Relaxed structures: SnMoO4

Films of SnMoO4 with (110) faces were cut to different thicknesses. Each has the bulk's composition, and bare surfaces. Indices refer to the conventional cell of the ordered crystal (I41md). On the tetragonal axes of the simpler crystal in which Mo and Sn aren't told apart, (110) is of the type {100}. The in-plane lattice was held at the bulk's, and all atoms relaxed.

SnMoO4 (I41md), spin-polarized, not the ground state, relaxed in PBEsol:
{"group": "I4_1md", "cell": {"a": 6.627, "c": 6.42}, "sites": [["Mo", "4a", 0, 0, 0.251], ["O", "8b", 0, 0.1914, 0.0057], ["O", "8b", 0, 0.1975, 0.4927], ["Sn", "4a", 0, 0, 0.751]]}

The (110) surface of SnMoO4 (I41md), 4.7 Å film, spin-polarized, not the ground state, relaxed in PBEsol:
12
Lattice="5.6799 0.0005 0 -2.052 5.2963 0 0 0 17.1939" pbc="T T F"
O -0.939 3.154 6.223
O 1.912 0.573 6.327
Sn 4.222 1.113 7.039
Mo -0.416 4.454 7.314
O 1.186 4.27 8.033
O -1.784 4.98 8.452
O -0.758 2.332 8.742
O 2.212 1.622 9.16
Mo 0.61 1.806 9.879
Sn 3.196 3.762 10.155
O 0.886 3.221 10.866
O 0.087 0.506 10.971
